Relaxed crystal structures

PrBi2 (Cmce), relaxed in r2SCAN:
{"group": "Cmce", "cell": {"a": 6.506, "b": 6.399, "c": 18.838}, "sites": [["Pr", "8f", 0, 0.1429, 0.1084], ["Bi", "8e", 0.25, 0.3719, 0.25], ["Bi", "8f", 0, 0.137, 0.4341]]}

Li3PrBi2 (P-3m1), relaxed in r2SCAN:
{"group": "P-3m1", "cell": {"a": 4.698, "c": 7.523}, "sites": [["Pr", "1a", 0, 0, 0], ["Bi", "2d", "1/3", "2/3", 0.2554], ["Li", "2d", "1/3", "2/3", 0.644], ["Li", "1b", 0, 0, 0.5]]}

PrAgBi2 (P4/nmm), relaxed in r2SCAN:
{"group": "P4/nmm", "origin": 2, "cell": {"a": 4.589, "c": 10.59}, "sites": [["Pr", "2c", 0.25, 0.25, 0.2459], ["Ag", "2b", 0.75, 0.25, 0.5], ["Bi", "2a", 0.75, 0.25, 0], ["Bi", "2c", 0.25, 0.25, 0.6784]]}

PrTi3Bi4 (Fmmm), relaxed in r2SCAN:
{"group": "Fmmm", "cell": {"a": 5.943, "b": 10.365, "c": 25.267}, "sites": [["Pr", "8i", 0, 0, 0.3045], ["Ti", "8i", 0, 0, 0.0915], ["Ti", "16j", 0.25, 0.25, 0.0939], ["Bi", "8i", 0, 0, 0.4321], ["Bi", "8h", 0, 0.1689, 0], ["Bi", "16m", 0, 0.1605, 0.186]]}

PrMg5Bi4 (P-3m1), relaxed in r2SCAN:
{"group": "P-3m1", "cell": {"a": 4.728, "c": 15.089}, "sites": [["Pr", "1a", 0, 0, 0], ["Mg", "1b", 0, 0, 0.5], ["Bi", "2d", "1/3", "2/3", 0.1277], ["Bi", "2d", "1/3", "2/3", 0.609], ["Mg", "2d", "1/3", "2/3", 0.3272], ["Mg", "2d", "1/3", "2/3", 0.8059]]}

Li2PrMg3Bi4 (P-3m1), relaxed in r2SCAN:
{"group": "P-3m1", "cell": {"a": 4.632, "c": 15.181}, "sites": [["Pr", "1a", 0, 0, 0], ["Mg", "1b", 0, 0, 0.5], ["Bi", "2d", "1/3", "2/3", 0.1242], ["Bi", "2d", "1/3", "2/3", 0.6098], ["Mg", "2d", "1/3", "2/3", 0.3158], ["Li", "2d", "1/3", "2/3", 0.8092]]}

LiPrMg4Bi4 (P3m1), relaxed in r2SCAN:
{"group": "P3m1", "cell": {"a": 4.691, "c": 15.122}, "sites": [["Pr", "1a", 0, 0, 0], ["Mg", "1a", 0, 0, 0.5197], ["Bi", "1b", "1/3", "2/3", 0.1345], ["Bi", "1c", "2/3", "1/3", 0.884], ["Bi", "1b", "1/3", "2/3", 0.6201], ["Bi", "1c", "2/3", "1/3", 0.3996], ["Mg", "1b", "1/3", "2/3", 0.3359], ["Mg", "1c", "2/3", "1/3", 0.6911], ["Li", "1b", "1/3", "2/3", 0.8176], ["Mg", "1c", "2/3", "1/3", 0.2057]]}

PrBiTe (P4/nmm), relaxed in r2SCAN:
{"group": "P4/nmm", "origin": 2, "cell": {"a": 4.469, "c": 9.683}, "sites": [["Pr", "2c", 0.25, 0.25, 0.2837], ["Bi", "2a", 0.75, 0.25, 0], ["Te", "2c", 0.25, 0.25, 0.626]]}

PrBi6Te (P4/nmm), relaxed in r2SCAN:
{"group": "P4/nmm", "origin": 2, "cell": {"a": 4.594, "c": 25.51}, "sites": [["Pr", "2c", 0.25, 0.25, 0.4216], ["Te", "2c", 0.25, 0.25, 0.5499], ["Bi", "4f", 0.75, 0.25, 0.062], ["Bi", "4f", 0.75, 0.25, 0.1935], ["Bi", "4f", 0.75, 0.25, 0.317]]}

PrBi6Te (Pm), relaxed in r2SCAN:
{"group": "Pm", "cell": {"a": 4.654, "b": 4.549, "c": 26.081, "beta": 92.86}, "sites": [["Pr", "1a", 0.236, 0, 0.4215], ["Pr", "1b", 0.7769, 0.5, 0.5752], ["Te", "1a", 0.2718, 0, 0.5469], ["Te", "1b", 0.7448, 0.5, 0.4499], ["Bi", "1a", 0.7284, 0, 0.0669], ["Bi", "1b", 0.2836, 0.5, 0.0576], ["Bi", "1a", 0.7443, 0, 0.1865], ["Bi", "1b", 0.19, 0.5, 0.1937], ["Bi", "1a", 0.7123, 0, 0.3201], ["Bi", "1b", 0.268, 0.5, 0.3121], ["Bi", "1a", 0.7888, 0, 0.9301], ["Bi", "1b", 0.2334, 0.5, 0.9395], ["Bi", "1a", 0.7748, 0, 0.8108], ["Bi", "1b", 0.3285, 0.5, 0.8022], ["Bi", "1a", 0.8264, 0, 0.6775], ["Bi", "1b", 0.2857, 0.5, 0.6838]]}

PrBi7 (P4/nmm), relaxed in r2SCAN:
{"group": "P4/nmm", "origin": 2, "cell": {"a": 4.603, "c": 26.527}, "sites": [["Pr", "2c", 0.25, 0.25, 0.441], ["Bi", "2c", 0.25, 0.25, 0.5646], ["Bi", "2c", 0.25, 0.25, 0.3108], ["Bi", "2c", 0.25, 0.25, 0.1943], ["Bi", "2c", 0.25, 0.25, 0.0638], ["Bi", "2c", 0.25, 0.25, 0.9465], ["Bi", "2c", 0.25, 0.25, 0.8148], ["Bi", "2c", 0.25, 0.25, 0.6973]]}

Li3Pr2Mg5Bi6 (R3m), relaxed in r2SCAN:
{"group": "R3m", "cell": {"a": 4.738, "c": 69.697}, "sites": [["Pr", "3a", 0, 0, 0.3597], ["Pr", "3a", 0, 0, 0.6427], ["Bi", "3a", 0, 0, 0.0014], ["Bi", "3a", 0, 0, 0.7221], ["Bi", "3a", 0, 0, 0.1127], ["Bi", "3a", 0, 0, 0.5015], ["Bi", "3a", 0, 0, 0.8917], ["Bi", "3a", 0, 0, 0.2799], ["Mg", "3a", 0, 0, 0.0698], ["Mg", "3a", 0, 0, 0.7642], ["Mg", "3a", 0, 0, 0.1547], ["Mg", "3a", 0, 0, 0.5434], ["Mg", "3a", 0, 0, 0.9345], ["Li", "3a", 0, 0, 0.8045], ["Li", "3a", 0, 0, 0.1964], ["Li", "3a", 0, 0, 0.5841]]}

Pr2Mg5Bi5 (R-3m), relaxed in r2SCAN:
{"group": "R-3m", "cell": {"a": 4.701, "c": 56.63}, "sites": [["Pr", "6c", 0, 0, 0.3646], ["Bi", "3a", 0, 0, 0], ["Bi", "6c", 0, 0, 0.7336], ["Bi", "6c", 0, 0, 0.1375], ["Mg", "6c", 0, 0, 0.0847], ["Mg", "6c", 0, 0, 0.7863], ["Mg", "3b", 0, 0, 0.5]]}

PrMg3Bi4 (P-3m1), relaxed in r2SCAN:
{"group": "P-3m1", "cell": {"a": 4.655, "c": 26.121}, "sites": [["Pr", "2d", "1/3", "2/3", 0.9294], ["Bi", "1a", 0, 0, 0], ["Bi", "2d", "1/3", "2/3", 0.1462], ["Mg", "2c", 0, 0, 0.189], ["Mg", "2d", "1/3", "2/3", 0.2647], ["Bi", "2c", 0, 0, 0.3015], ["Mg", "2d", "1/3", "2/3", 0.6282], ["Bi", "2d", "1/3", "2/3", 0.4279], ["Bi", "1b", 0, 0, 0.5]]}

Pr2Mg7Bi6 (P3m1), relaxed in r2SCAN:
{"group": "P3m1", "cell": {"a": 4.764, "c": 22.804}, "sites": [["Bi", "1a", 0, 0, 0], ["Pr", "1c", "2/3", "1/3", 0.0755], ["Bi", "1b", "1/3", "2/3", 0.1639], ["Mg", "1a", 0, 0, 0.2062], ["Mg", "1b", "1/3", "2/3", 0.2937], ["Bi", "1a", 0, 0, 0.3383], ["Mg", "1c", "2/3", "1/3", 0.4052], ["Bi", "1b", "1/3", "2/3", 0.4819], ["Mg", "1a", 0, 0, 0.5199], ["Mg", "1b", "1/3", "2/3", 0.6092], ["Bi", "1a", 0, 0, 0.6608], ["Mg", "1c", "2/3", "1/3", 0.7079], ["Mg", "1a", 0, 0, 0.7985], ["Bi", "1c", "2/3", "1/3", 0.8351], ["Pr", "1b", "1/3", "2/3", 0.9253]]}

Cs4Li2Pr4Bi5 (P-3m1), relaxed in r2SCAN:
{"group": "P-3m1", "cell": {"a": 4.792, "c": 35.482}, "sites": [["Bi", "1a", 0, 0, 0], ["Pr", "2d", "1/3", "2/3", 0.9492], ["Bi", "2d", "1/3", "2/3", 0.1034], ["Pr", "2c", 0, 0, 0.1525], ["Bi", "2d", "1/3", "2/3", 0.7903], ["Li", "2d", "1/3", "2/3", 0.2073], ["Cs", "2c", 0, 0, 0.288], ["Cs", "2d", "1/3", "2/3", 0.4324]]}

Rb4Li2Pr4Bi5 (P-3m1), relaxed in r2SCAN:
{"group": "P-3m1", "cell": {"a": 4.761, "c": 33.806}, "sites": [["Bi", "1a", 0, 0, 0], ["Pr", "2d", "1/3", "2/3", 0.9462], ["Bi", "2d", "1/3", "2/3", 0.1092], ["Pr", "2c", 0, 0, 0.1615], ["Bi", "2d", "1/3", "2/3", 0.7784], ["Li", "2d", "1/3", "2/3", 0.2209], ["Rb", "2c", 0, 0, 0.299], ["Rb", "2d", "1/3", "2/3", 0.4349]]}

K4Li2Pr4Bi5 (P-3m1), relaxed in r2SCAN:
{"group": "P-3m1", "cell": {"a": 4.741, "c": 31.99}, "sites": [["Bi", "1a", 0, 0, 0], ["Pr", "2d", "1/3", "2/3", 0.9431], ["Bi", "2d", "1/3", "2/3", 0.1156], ["Pr", "2c", 0, 0, 0.1708], ["Bi", "2d", "1/3", "2/3", 0.7652], ["Li", "2d", "1/3", "2/3", 0.2344], ["K", "2c", 0, 0, 0.3103], ["K", "2d", "1/3", "2/3", 0.4395]]}
